Relaxed structures from a DFT study of an O vacancy near the interface of amorphous HfO2 on amorphous InGaZn4O7

They can include metastable forms and reference structures, such as a clean host or a free molecule. Learned potentials proposed many of the starting structures, and made any amorphous part.

A reaction's end (Ga11H2Hf40In11O156Zn44), relaxed in HSE06:
264
Lattice="11 0 0 0 11 0 0 0 26.5684" pbc="T T T"
O 4.376 8.607 0.125
O 10.936 7.106 0.542
O 2.934 6.472 0.656
In 1.48 2.5 0.849
O 6.765 8.959 0.908
O 9.712 9.491 0.877
Zn 7.344 7.096 1.109
Zn 0.158 10.779 1.059
O 6.168 5.542 1.313
Zn 5.911 1.78 1.407
Zn 2.857 8.364 1.444
O 1.281 4.46 1.458
O 1.862 9.963 1.498
O 5.161 10.97 1.511
In 7.981 10.498 1.564
O 10.879 1.574 2.021
Zn 4.425 6.033 1.966
Zn 3.324 0.062 2.169
Zn 10.173 7.915 2.18
O 7.832 1.419 2.286
O 2.638 1.868 2.47
Zn 5.537 9.146 2.505
O 5.418 3.218 2.574
O 8.91 4.112 2.683
Zn 6.929 4.365 2.696
Ga 9.315 2.352 2.762
O 8.438 7.23 2.782
O 4.23 7.808 2.872
Zn 1.492 5.17 3.198
O 3.471 5.417 3.606
O 7.06 9.943 3.565
Zn 1 1.849 3.723
In 3.759 3.211 3.725
O 0.132 6.503 3.653
O 10.271 9.167 3.918
O 4.003 10.584 4.015
In 9.063 5.692 4.125
Zn 5.806 0.231 4.387
O 1.751 3.532 4.426
Zn 8.225 8.655 4.415
O 9.981 1.879 4.497
O 7.113 4.876 4.613
Ga 3.631 7.045 4.604
O 2.2 8.354 4.589
Zn 10.15 10.941 4.724
Ga 0.414 7.948 4.771
O 5.039 2.082 5.032
O 1.294 0.305 5.102
Ga 2.754 10.03 5.172
Zn 6.39 3.368 5.498
O 8.307 7.185 5.67
O 5.076 7.397 5.685
Zn 1.074 4.683 5.904
O 10.074 4.962 5.86
Zn 9.596 3.063 6.099
Zn 6.551 6.152 6.072
O 8.921 10.434 6.121
O 2.409 6.095 6.248
O 6.047 10.855 6.372
O 0.101 7.929 6.574
Ga 1.21 1.346 6.657
O 7.8 2.434 6.736
Zn 5.394 8.991 6.739
Zn 4.703 1.299 6.762
O 0.492 2.993 6.918
O 5.407 4.538 6.882
O 3.332 9.504 6.877
Ga 7.708 0.525 6.963
In 9.496 6.566 7.336
O 2.88 1.122 7.406
Zn 10.207 9.576 7.357
Zn 3.737 5.295 7.458
Zn 2.012 7.66 7.546
O 0.136 0.307 7.729
O 7.679 5.529 7.995
O 6.376 8.346 8.349
In 6.619 3.674 8.423
O 5.291 2.039 8.464
Ga 2.695 10.458 8.465
Zn 0.688 3.899 8.713
O 9.4 8.412 8.735
O 7.741 0.289 8.768
O 2.662 4.133 8.833
O 10.7 5.566 8.76
O 3.519 6.887 8.833
O 1.482 9.1 8.817
Zn 3.363 2.355 9.195
Zn 4.66 8.348 9.431
Ga 0.283 0.937 9.46
In 6.802 6.47 9.611
O 4.215 10.236 9.593
Zn 5.691 0.64 9.736
O 2.083 0.774 9.844
O 10.749 2.613 9.831
In 7.701 9.38 9.778
O 5.417 4.902 10.024
In 10.939 8.955 10.255
Zn 8.283 1.367 10.432
O 7.4 3.132 10.411
In 3.368 5.492 10.413
O 10.155 10.89 10.405
Ga 10.342 5.904 10.513
O 6.057 7.975 10.843
O 8.47 6.121 10.895
O 4.223 1.973 10.971
O 0.535 7.17 11.021
O 6.923 10.997 11.107
Zn 5.592 3.36 11.369
O 8.916 8.883 11.473
In 3.332 10.912 11.518
Zn 8.459 4.266 11.64
Zn 10.817 2.658 11.786
O 10.447 4.572 11.785
O 2.47 4.447 11.937
O 1.609 9.759 11.936
O 3.696 6.884 12.084
Zn 1.994 7.862 12.174
Zn 9.407 10.629 12.23
O 9.1 1.622 12.306
Zn 2.827 2.582 12.363
Zn 8.302 7.393 12.521
Ga 5.154 7.933 12.534
O 4.721 9.72 12.594
O 1.052 1.78 12.95
Zn 6.356 10.812 12.947
O 5.136 3.98 13.186
O 3.767 0.952 13.413
O 6.539 7.048 13.41
Zn 0.292 5.231 13.527
O 8.183 4.133 13.583
Zn 3.364 5.077 13.586
Zn 1.042 10.809 13.645
O 6.564 1.628 13.823
O 1.348 7.074 13.812
Ga 8.283 2.297 13.868
Zn 6.454 5.116 13.92
O 9.52 6.64 13.918
O 10.177 9.966 13.876
Zn 10.733 8.116 14.337
O 7.137 9.617 14.301
O 2.917 3.16 14.402
Zn 4.066 10.275 14.603
Hf 4.805 2.261 14.684
O 4.5 8.212 14.745
Hf 1.108 2.631 14.935
O 2.184 9.715 14.879
O 9.348 1.604 15.205
Hf 9.12 5.321 15.418
O 3.119 5.755 15.446
Hf 2.564 7.71 15.397
Hf 8.727 10.351 15.368
O 0.986 0.822 15.549
Hf 6.465 7.896 15.52
O 7.2 5.918 15.606
O 4.752 0.694 16.009
O 5.03 3.768 16.074
O 8.461 8.372 16.09
O 0.622 7.981 16.178
O 8.118 3.777 16.252
O 7.523 0.503 16.528
O 10.222 10.036 16.627
O 1.768 3.242 16.753
Hf 1.295 10.258 16.854
H 0.952 5.214 16.979
O 5.387 6.599 17.032
O 5.869 9.136 17.007
Hf 3.3 4.633 17.142
Hf 8.693 2.089 17.246
O 9.706 6.075 17.159
O 2.875 8.755 17.188
H 1.194 5.85 17.289
Hf 6.517 4.72 17.406
Hf 10.053 8.086 17.465
Hf 5.826 0.091 17.661
O 10.213 3.542 18.048
O 1.895 0.697 18.06
Hf 4.457 7.93 18.192
O 10.114 1.06 18.309
O 7.204 2.878 18.353
O 3.046 6.254 18.404
Hf 0.862 2.298 18.503
O 4.824 4.261 18.501
O 0.275 9.42 18.654
O 7.614 5.794 18.776
O 8.702 8.676 18.915
O 7.478 0.309 18.995
O 4.705 9.894 18.956
O 5.058 1.488 19.211
O 2.279 3.819 19.154
Hf 9.484 5.088 19.218
O 0.319 6.893 19.349
Hf 9.334 10.61 19.578
O 5.606 7.454 19.853
Hf 4.145 3.221 20.091
Hf 1.826 5.683 20.109
Hf 7.17 1.98 20.333
Hf 7.628 7.699 20.309
O 8.618 3.625 20.392
Hf 1.031 8.762 20.376
O 0.607 1.998 20.514
O 2.366 10.306 20.564
Hf 4.323 10.965 20.552
O 10.909 4.678 20.727
O 2.707 7.566 20.703
O 8.955 1.122 20.852
O 8.962 6.41 20.925
O 5.856 3.41 21.103
O 10.848 10.337 21.061
O 3.296 1.659 21.174
O 3.515 4.943 21.203
O 8.327 9.515 21.284
O 6.128 0.508 21.424
Hf 9.996 2.728 21.575
Hf 4.665 7.398 21.689
Hf 1.553 0.706 21.842
O 4.68 9.45 21.907
O 10.93 7.978 22.065
O 6.686 7.993 22.173
O 1.37 5.915 22.326
Hf 10.191 5.892 22.47
O 5.72 5.885 22.63
O 7.802 2.524 22.663
Hf 6.563 10.044 22.729
O 10.815 1.152 22.944
Hf 9.861 9.856 22.855
O 1.692 3.23 22.967
Hf 6.506 4.069 22.967
O 1.598 9.719 23.006
O 10.264 3.939 23.193
Hf 2.911 4.653 23.153
O 8.248 5.491 23.426
O 3.547 7.265 23.376
Hf 1.522 7.702 23.447
O 4.592 3.476 23.629
O 8.259 10.882 23.559
O 2.349 0.976 23.777
O 8.817 8.265 23.787
Hf 7.089 7.076 24.101
O 5.709 0.585 24.226
Hf 0.509 2.455 24.501
O 10.942 6.722 24.467
O 6.041 8.889 24.505
Hf 7.727 1.506 24.647
O 10.759 9.671 24.742
Hf 4.042 1.871 24.851
Zn 9.113 4.137 24.888
O 2.438 5.663 24.867
O 7.159 3.578 24.958
Hf 1.823 10.422 24.995
O 9.514 2.095 25.102
O 5.577 6.114 25.249
O 2.128 8.404 25.268
Hf 3.883 7.149 25.475
O 2.378 2.897 25.585
Hf 9.839 8.092 25.64
O 10.963 4.104 25.725
O 3.648 0.016 25.754
O 8.179 6.993 25.905
O 0.804 0.875 26.046
Hf 5.542 10.173 26.069
O 7.264 0.385 26.311
Zn 5.89 4.397 26.262
O 5.097 2.593 26.363
Hf 1.072 5.629 26.402

A reaction's end (Ga11H2Hf40In11O156Zn44), relaxed in HSE06:
264
Lattice="11 0 0 0 11 0 0 0 26.5684" pbc="T T T"
O 4.376 8.594 0.111
O 10.943 7.109 0.547
O 2.934 6.466 0.632
In 1.496 2.51 0.825
O 6.753 8.95 0.921
O 9.704 9.49 0.892
Zn 0.148 10.787 1.043
Zn 7.331 7.089 1.106
O 6.155 5.535 1.318
Zn 5.901 1.768 1.417
O 1.295 4.465 1.441
Zn 2.849 8.36 1.423
O 1.848 9.955 1.483
O 5.153 10.957 1.517
In 7.968 10.488 1.575
O 10.877 1.584 2.004
Zn 4.41 6.032 1.96
Zn 3.31 0.052 2.155
Zn 10.164 7.915 2.181
O 7.827 1.413 2.283
O 2.635 1.864 2.45
Zn 5.518 9.137 2.51
O 5.42 3.197 2.598
Ga 9.308 2.349 2.746
O 8.894 4.108 2.675
Zn 6.915 4.357 2.697
O 8.427 7.226 2.78
O 4.206 7.801 2.871
Zn 1.478 5.161 3.187
O 3.459 5.403 3.593
O 7.033 9.941 3.578
Zn 0.991 1.837 3.699
In 3.745 3.2 3.722
O 0.117 6.489 3.659
O 10.252 9.154 3.925
O 3.97 10.579 4.015
In 9.045 5.685 4.112
Zn 5.766 0.201 4.417
O 1.732 3.516 4.413
Zn 8.203 8.652 4.412
O 9.961 1.87 4.486
O 7.095 4.869 4.619
Ga 3.599 7.027 4.605
O 2.179 8.348 4.586
Zn 10.132 10.935 4.71
Ga 0.399 7.936 4.775
O 5.016 2.07 5.043
O 1.269 0.298 5.081
Ga 2.725 10.024 5.172
Zn 6.372 3.356 5.492
O 8.278 7.18 5.662
O 5.037 7.38 5.7
O 10.043 4.943 5.848
Zn 1.046 4.67 5.884
Zn 9.566 3.043 6.085
Zn 6.518 6.143 6.065
O 8.884 10.424 6.1
O 2.378 6.082 6.207
O 5.986 10.835 6.41
Ga 1.193 1.332 6.639
O 0.085 7.931 6.582
O 7.767 2.414 6.737
Zn 4.676 1.324 6.782
Zn 5.302 8.946 6.832
Ga 7.665 0.503 6.937
O 0.47 2.977 6.908
O 5.365 4.505 6.888
O 3.261 9.488 6.894
In 9.46 6.551 7.302
Zn 10.155 9.562 7.334
O 2.858 1.114 7.39
Zn 3.718 5.331 7.438
Zn 2.015 7.685 7.537
O 0.13 0.266 7.702
O 7.633 5.536 7.992
In 6.576 3.685 8.438
O 6.267 8.343 8.434
O 5.234 2.042 8.526
Ga 2.672 10.463 8.492
O 7.691 0.255 8.745
Zn 0.645 3.889 8.696
O 10.691 5.581 8.704
O 3.511 6.894 8.744
O 9.353 8.393 8.725
O 2.603 4.169 8.899
O 1.485 9.085 8.892
Zn 3.318 2.383 9.217
Ga 0.26 0.917 9.427
Zn 5.759 0.517 9.581
In 6.753 6.507 9.604
O 4.195 10.262 9.633
Zn 4.569 8.322 9.692
O 2.061 0.817 9.811
O 10.677 2.587 9.776
In 7.689 9.356 9.84
O 5.377 4.946 10.054
In 10.873 8.926 10.225
Zn 8.262 1.355 10.415
O 7.365 3.135 10.412
In 3.33 5.574 10.39
Ga 10.29 5.937 10.431
O 10.125 10.882 10.37
O 8.456 6.114 10.861
O 6.254 8.047 10.944
O 6.913 0.012 11.089
O 4.03 2.176 11.077
O 0.522 7.147 11.053
Zn 5.56 3.388 11.379
In 3.37 0.071 11.546
O 3.764 7.373 11.54
O 8.996 8.876 11.492
Zn 8.471 4.272 11.597
Zn 10.746 2.635 11.723
O 10.498 4.576 11.669
Zn 2.063 8.132 12.046
O 1.611 9.988 11.981
O 2.494 4.764 12.129
O 9.087 1.585 12.26
Zn 9.513 10.62 12.257
Zn 2.715 2.746 12.448
Zn 8.31 7.39 12.521
Ga 5.19 8.031 12.595
O 4.764 9.841 12.624
Zn 0.73 5.534 12.938
O 0.963 1.975 13.018
Zn 6.448 10.803 12.954
O 5.188 4.026 13.225
O 6.552 7.023 13.416
O 3.67 1.008 13.482
O 8.285 4.067 13.534
O 1.512 7.245 13.656
Zn 1.076 10.906 13.728
O 6.51 1.634 13.772
Ga 8.248 2.227 13.819
Zn 3.523 5.001 13.827
O 9.563 6.629 13.867
O 10.245 9.953 13.906
Zn 6.57 5.093 13.954
H 0.383 4.668 14.34
Zn 10.772 8.079 14.291
O 7.221 9.591 14.304
O 2.91 3.215 14.462
O 4.536 8.165 14.605
Zn 4.096 10.303 14.587
Hf 4.786 2.252 14.704
O 2.222 9.79 14.941
Hf 1.036 2.72 15.035
O 9.243 1.414 15.112
Hf 9.286 5.191 15.307
Hf 2.599 7.744 15.359
Hf 8.8 10.287 15.429
O 3.073 5.789 15.527
Hf 6.571 7.849 15.518
O 0.975 0.903 15.618
O 7.333 5.895 15.595
H 10.348 3.504 15.676
O 4.806 0.694 16.011
O 5.031 3.787 16.076
O 0.667 7.843 16.088
O 8.052 3.73 16.163
O 8.495 8.319 16.157
O 7.617 0.418 16.654
O 10.334 9.928 16.659
O 1.752 3.366 16.826
Hf 1.366 10.264 16.893
O 9.816 5.949 17.046
O 5.426 6.576 16.987
O 5.873 9.108 16.977
O 2.95 8.746 17.14
Hf 8.779 2.123 17.151
Hf 3.342 4.644 17.201
Hf 6.586 4.715 17.364
Hf 10.193 7.94 17.481
Hf 5.864 0.064 17.677
O 1.939 0.714 18.093
O 10.184 3.48 18.173
Hf 4.505 7.927 18.158
O 10.131 0.992 18.278
O 7.279 2.811 18.318
O 3.004 6.251 18.407
Hf 0.868 2.3 18.532
O 4.889 4.275 18.521
O 0.551 9.211 18.605
O 7.683 5.815 18.714
O 8.854 8.636 18.948
O 4.702 9.886 18.954
O 7.395 0.194 19.113
O 5.086 1.502 19.214
O 2.3 3.816 19.203
Hf 9.541 5.111 19.212
O 0.177 6.654 19.205
Hf 9.279 10.62 19.575
O 5.627 7.436 19.835
Hf 4.173 3.243 20.104
Hf 1.786 5.668 20.115
Hf 7.173 1.994 20.307
Hf 7.665 7.704 20.296
O 8.583 3.662 20.446
Hf 1.104 8.862 20.443
O 0.589 2.014 20.521
O 2.394 10.369 20.623
Hf 4.362 10.988 20.558
O 2.665 7.547 20.733
O 8.945 1.147 20.833
O 10.893 4.659 20.794
O 8.934 6.397 20.962
O 10.825 10.358 21.022
O 5.875 3.409 21.125
O 3.329 1.69 21.173
O 3.514 4.946 21.23
O 8.319 9.518 21.296
O 6.124 0.543 21.472
Hf 9.96 2.756 21.587
Hf 4.689 7.366 21.681
Hf 1.569 0.798 21.868
O 4.715 9.432 21.867
O 10.945 7.94 22.035
O 6.701 7.973 22.165
O 1.369 5.871 22.346
Hf 10.172 5.888 22.496
O 5.74 5.875 22.643
O 7.834 2.522 22.708
Hf 6.59 10.029 22.708
O 1.664 3.124 22.907
Hf 9.904 9.851 22.86
O 10.81 1.131 22.971
Hf 6.516 4.055 22.986
O 1.503 9.702 22.984
O 10.265 3.927 23.238
Hf 2.869 4.571 23.151
O 3.576 7.312 23.37
Hf 1.541 7.668 23.428
O 8.251 5.469 23.467
O 4.586 3.46 23.629
O 8.28 10.863 23.565
O 2.422 0.917 23.764
O 8.853 8.238 23.772
Hf 7.098 7.076 24.099
O 5.712 0.591 24.254
Hf 0.463 2.46 24.516
O 10.96 6.721 24.478
O 6.067 8.896 24.497
Hf 7.735 1.482 24.652
O 2.44 5.665 24.829
O 10.741 9.697 24.78
Hf 4.056 1.848 24.859
Zn 9.09 4.133 24.924
O 7.141 3.552 24.985
Hf 1.816 10.412 24.986
O 9.506 2.088 25.155
O 2.127 8.4 25.249
O 5.59 6.112 25.253
O 2.357 2.914 25.526
Hf 3.893 7.141 25.455
Hf 9.845 8.094 25.646
O 10.95 4.112 25.744
O 3.641 0.007 25.779
O 8.181 7.007 25.911
O 0.818 0.883 26.039
Hf 5.541 10.165 26.071
O 7.26 0.37 26.322
Zn 5.873 4.388 26.271
O 5.054 2.599 26.397
Hf 1.076 5.64 26.384
